Relaxed structures: Al0.625Ga0.375N/Al0.75Ga0.25N on Al0.3125Ga0.6875N(0001)

Each layer is strained to the substrate's lattice, and an alloy is one quasirandom cell.

A superlattice of the two layers (Al35Ga13N48), relaxed in r2SCAN:
96
Lattice="6.314 0 0 -3.157 5.4681 0 0 0 30.108" pbc="T T T"
N 1.578 0.912 0.636
N 4.736 0.912 0.635
N 3.157 3.645 0.649
N 0 3.644 0.708
Al 0 1.81 1.233
Al 3.157 1.817 1.22
Al -1.584 4.566 1.229
Al 1.584 4.566 1.229
N 0 1.776 3.135
N 3.157 1.779 3.128
N -1.582 4.603 3.121
N 1.582 4.603 3.121
Al 1.579 0.917 3.742
Al 4.735 0.917 3.742
Ga 0 3.645 3.727
Ga 3.157 3.643 3.733
N 1.579 0.951 5.656
N 4.735 0.951 5.656
N 0 3.61 5.683
N 3.157 3.609 5.686
Al 0 1.819 6.261
Al 3.157 1.819 6.264
Ga -1.578 4.562 6.289
Ga 1.578 4.562 6.289
N 0 1.862 8.164
N 3.157 1.862 8.166
N -1.578 4.519 8.256
N 1.578 4.519 8.256
Ga 1.578 0.921 8.813
Ga 4.736 0.921 8.813
Al 0 3.638 8.822
Al 3.157 3.638 8.821
N 0 3.636 10.73
N 3.157 3.637 10.73
N 1.578 0.917 10.776
N 4.736 0.917 10.775
Al 0 1.824 11.335
Al 3.157 1.824 11.333
Al -1.578 4.552 11.307
Al 1.578 4.552 11.306
N 0 1.783 13.236
N 3.157 1.782 13.232
N -1.578 4.594 13.203
N 1.578 4.594 13.203
Al 1.58 0.911 13.826
Al 4.734 0.911 13.828
Ga 0 3.646 13.838
Ga 3.157 3.645 13.834
N 1.581 0.91 15.733
N 4.733 0.909 15.737
N 0 3.646 15.801
N 3.157 3.644 15.794
Al 0.001 1.81 16.325
Al 3.156 1.813 16.333
Al -1.581 4.566 16.338
Al 1.581 4.564 16.342
N 0.002 1.775 18.224
N 3.155 1.817 18.243
N -1.614 4.583 18.229
N 1.613 4.58 18.237
Al 1.579 0.91 18.834
Al 4.735 0.914 18.826
Ga -0.003 3.643 18.822
Al 3.16 3.643 18.816
N 1.578 0.909 20.745
N 4.737 0.949 20.727
N 3.193 3.626 20.716
N -0.034 3.626 20.775
Al 0.001 1.818 21.328
Al 3.157 1.826 21.314
Al -1.584 4.557 21.334
Ga 1.586 4.555 21.342
N 0 1.861 23.224
N 3.156 1.865 23.213
N -1.582 4.517 23.243
N 1.58 4.518 23.304
Ga 1.581 0.913 23.85
Ga 4.733 0.92 23.859
Al -0.007 3.643 23.856
Al 3.163 3.642 23.858
N 1.581 0.913 25.814
N 4.733 0.916 25.82
N -0.004 3.644 25.767
N 3.16 3.64 25.763
Al 1.581 4.552 26.347
Al 0 1.826 26.362
Al 3.157 1.829 26.373
Al -1.581 4.552 26.354
N 1.614 4.573 28.247
N 0.001 1.785 28.254
N 3.156 1.826 28.275
N -1.614 4.574 28.251
Al 1.579 0.912 28.844
Al 4.735 0.911 28.842
Ga 0.001 3.645 28.86
Al 3.157 3.645 28.853

A superlattice of the two layers (Al32Ga16N48), relaxed in r2SCAN:
96
Lattice="6.314 0 0 -3.157 5.4681 0 0 0 30.108" pbc="T T T"
N -0.001 1.775 0.621
N 3.157 1.778 0.614
N -1.582 4.603 0.608
N 1.58 4.602 0.665
Al 1.579 0.916 1.23
Al 4.734 0.923 1.241
Ga -0.007 3.64 1.224
Ga 3.162 3.639 1.23
N 1.579 0.952 3.142
N 4.734 0.955 3.148
N -0.003 3.608 3.174
N 3.159 3.608 3.177
Al 0 1.82 3.752
Al 3.156 1.819 3.755
Ga -1.578 4.563 3.778
Ga 1.578 4.562 3.772
N 0.001 1.862 5.649
N 3.156 1.861 5.651
N -1.578 4.519 5.74
N 1.578 4.518 5.736
Ga 1.578 0.92 6.295
Ga 4.736 0.92 6.293
Al 0 3.638 6.302
Al 3.157 3.638 6.302
N 1.578 0.916 8.25
N 4.736 0.916 8.249
N 0 3.637 8.206
N 3.157 3.638 8.206
Al 0 1.823 8.805
Al 3.157 1.823 8.803
Al -1.578 4.554 8.781
Al 1.578 4.554 8.781
N 0 1.782 10.698
N 3.158 1.782 10.693
N -1.578 4.596 10.675
N 1.578 4.597 10.675
Al 1.58 0.916 11.289
Al 4.735 0.916 11.291
Ga 0.001 3.643 11.298
Ga 3.157 3.641 11.293
N 1.581 0.955 13.196
N 4.734 0.954 13.199
N 0.001 3.606 13.25
N 3.157 3.603 13.241
Al 0.002 1.808 13.813
Al 3.156 1.812 13.822
Ga -1.581 4.569 13.827
Ga 1.582 4.568 13.831
N 0.002 1.772 15.716
N 3.155 1.815 15.737
N -1.613 4.58 15.778
N 1.614 4.577 15.786
Al 1.579 0.914 16.342
Al 4.735 0.918 16.334
Ga -0.002 3.634 16.337
Al 3.161 3.634 16.335
N 4.737 0.953 18.233
N 3.194 3.622 18.227
N 1.578 0.912 18.252
N -0.034 3.623 18.284
Al 0.001 1.818 18.837
Al 3.157 1.825 18.823
Al -1.584 4.556 18.836
Ga 1.585 4.556 18.841
N 0 1.86 20.727
N 3.157 1.864 20.715
N -1.581 4.517 20.741
N 1.58 4.518 20.8
Ga 1.581 0.912 21.345
Ga 4.733 0.919 21.356
Al -0.007 3.644 21.351
Al 3.163 3.642 21.353
N 1.581 0.913 23.302
N 4.732 0.916 23.312
N -0.003 3.645 23.257
N 3.16 3.641 23.253
Al 0.001 1.826 23.847
Al -1.581 4.554 23.84
Al 1.581 4.552 23.837
Al 3.155 1.829 23.859
N 0.003 1.785 25.733
N -1.614 4.577 25.731
N 1.613 4.573 25.735
N 3.154 1.826 25.754
Al 1.579 0.913 26.327
Al 4.735 0.916 26.317
Ga -0.003 3.644 26.335
Al 3.159 3.643 26.33
N 1.578 0.913 28.231
N 4.736 0.956 28.211
N 3.193 3.624 28.226
N -0.035 3.624 28.284
Al 0.001 1.81 28.828
Al 3.156 1.818 28.816
Al -1.585 4.567 28.824
Ga 1.584 4.568 28.827
